Relaxed point defects in GaGe2Sb (I-42d)

Each is one defect in a periodic cell, named by the atoms that it adds and removes. Nearby atoms may have rearranged, and its site needn't be the most stable one. Unless it was free, the lattice is the bulk crystal's, which may come from another functional.

One interstitial Br atom (BrGa12Ge24Sb12, charge -1), loosely relaxed in r2SCAN+rVV10:
49
Lattice="2.947 -8.8411 -5.9169 2.947 8.8411 -5.9169 8.8411 -2.947 5.9169" pbc="T T T"
Ga 5.982 -2.974 -8.869
Ge 4.52 -4.253 -7.364
Ge 7.397 -1.609 -7.374
Ge 4.397 1.736 -7.355
Sb 6.016 -5.946 -5.977
Ga 8.961 -2.823 -5.944
Sb 5.907 0.064 -5.928
Ge 7.721 -4.494 -4.627
Ge 4.267 -1.499 -4.531
Ge 4.315 4.449 -4.486
Ge 4.401 -7.331 -4.404
Ge 10.203 -1.423 -4.352
Ge 7.565 1.5 -4.406
Ge 13.666 -4.288 -4.326
Ge 9.635 -7.931 -3.571
Sb 5.865 -3.224 -3.251
Ga 2.832 -0.062 -3.143
Ga 2.986 -5.927 -2.962
Sb 6.003 -8.782 -2.881
Ga 8.852 -5.767 -2.902
Sb 11.888 -2.904 -2.931
Ga 8.86 0.06 -2.904
Sb 5.95 3.005 -2.938
Ge 7.232 -1.555 -1.844
Ge 4.295 1.289 -1.746
Ge 4.432 -4.646 -1.483
Ge 10.371 -4.541 -1.477
Ge 1.577 -1.394 -1.485
Ge 7.475 4.733 -1.515
Ge 7.431 -7.154 -1.355
Ge 10.258 1.506 -1.399
Ge 10.43 -10.67 -1.25
Ga 5.378 -0.557 -0.596
Ga 11.816 -5.906 -0.062
Sb 8.764 -2.941 -0.119
Ga 5.911 -5.876 0.037
Sb 3.128 -2.901 0.049
Ga 11.728 0.106 0.002
Sb 8.941 -8.864 0.057
Ga 0.284 -0.041 0.078
Br 7.599 0.638 0.067
Sb 8.952 3.291 0.137
Ge 10.394 -1.469 1.373
Ge 10.58 -7.359 1.487
Ge 7.253 -4.43 1.476
Ge 5.131 -0.983 1.784
Sb 8.891 -5.909 2.933
Ga 6.059 -2.913 2.956
Sb 8.933 -0.163 3.218

One interstitial Br atom (BrGa12Ge24Sb12, charge +1), loosely relaxed in r2SCAN+rVV10:
49
Lattice="2.947 -8.8411 -5.9169 2.947 8.8411 -5.9169 8.8411 -2.947 5.9169" pbc="T T T"
Ga 5.954 -3.018 -8.863
Ge 4.429 -4.214 -7.362
Ge 7.335 -1.606 -7.394
Ge 4.45 1.655 -7.435
Sb 5.866 0.012 -5.953
Sb 5.886 -5.87 -5.9
Ga 8.725 -2.832 -5.861
Sb 5.863 5.78 -5.815
Ga 3.427 2.335 -5.374
Ge 10.243 -1.504 -4.453
Ge 7.583 1.45 -4.514
Ge 4.208 -7.332 -4.431
Ge 7.557 -4.425 -4.415
Ge 13.507 -4.441 -4.414
Ge 4.27 -1.492 -4.416
Ge 4.479 4.202 -4.127
Ga 8.811 -0.102 -3.085
Sb 5.86 -8.801 -2.958
Ga 8.88 -5.905 -2.967
Ga 2.934 -5.806 -2.981
Sb 11.841 -2.975 -2.948
Sb 5.921 -2.946 -2.944
Ga 2.987 -0.169 -2.808
Sb 6.142 2.846 -2.733
Ge 9.707 1.918 -2.013
Ge 10.348 -10.453 -1.51
Ge 7.37 -7.176 -1.497
Ge 4.41 -4.571 -1.474
Ge 10.317 -4.578 -1.482
Ge 7.34 -1.216 -1.498
Ge 7.282 4.872 -1.461
Ge 1.462 -1.386 -1.355
Ge 4.405 1.304 -1.429
Sb 8.845 -2.864 -0.096
Br 11.183 1.479 -0.141
Ga 11.782 -11.761 0
Sb 8.854 -8.82 -0.043
Ga 5.902 -5.862 -0.046
Ga 11.781 -5.86 0.008
Ga 5.852 0.006 0.021
Sb 8.633 3.258 0.043
Ge 7.142 -4.263 1.334
Ge 10.436 -7.317 1.468
Ge 4.535 -1.452 1.485
Ge 7.211 1.465 1.456
Ge 10.443 -1.711 1.674
Sb 8.814 -5.664 2.773
Ga 5.906 -2.857 2.918
Sb 8.907 0.032 2.943

One interstitial Br atom (BrGa12Ge24Sb12, atomic moments summing to 0.5 μB), loosely relaxed in r2SCAN+rVV10:
49
Lattice="2.947 -8.8411 -5.9169 2.947 8.8411 -5.9169 8.8411 -2.947 5.9169" pbc="T T T"
Ga 5.889 -2.934 -8.885
Ge 4.579 1.592 -7.513
Ge 7.385 -1.668 -7.389
Ge 4.469 -4.207 -7.34
Ga 3.475 3.396 -6.379
Ga 8.742 2.855 -5.973
Ga 2.966 -8.789 -5.877
Sb 5.95 -5.848 -5.9
Ga 2.949 -2.962 -5.904
Ga 8.856 -2.951 -5.909
Sb 5.879 -0.06 -5.909
Sb 11.681 0.035 -5.811
Ge 4.276 -7.293 -4.447
Ge 7.541 -4.36 -4.393
Ge 13.453 -4.375 -4.409
Ge 4.177 -1.455 -4.423
Ge 10.07 -1.467 -4.38
Ge 7.502 1.432 -4.444
Ge 4.36 4.525 -4.421
Ga 8.849 -5.862 -2.988
Ga 3.001 -5.795 -3.019
Sb 5.899 -2.855 -2.957
Sb 5.956 2.993 -2.957
Sb 5.876 -8.791 -2.944
Sb 11.762 -2.925 -2.942
Ga 3.085 0.098 -2.915
Ga 8.89 0.078 -2.928
Ge 10.501 1.557 -1.731
Ge 7.378 -7.17 -1.479
Ge 10.319 -4.631 -1.469
Ge 4.438 -4.527 -1.476
Ge 7.422 -1.233 -1.456
Ge 1.577 -1.189 -1.401
Ge 4.519 1.388 -1.437
Ge 7.418 4.613 -1.433
Ge 10.203 -10.459 -1.292
Sb 8.627 -3.147 -0.082
Ga 5.965 0.05 0.03
Sb 8.944 2.962 -0.023
Sb 3.058 -2.859 0.058
Br 10.224 -0.364 0.458
Ge 6.945 -4.446 1.423
Ge 10.43 -7.305 1.49
Ge 4.649 -1.356 1.541
Ge 7.237 1.531 1.492
Ge 9.708 -2.185 2.23
Sb 8.91 -5.562 2.798
Ga 5.895 -2.875 3.002
Sb 8.656 0.078 3.245
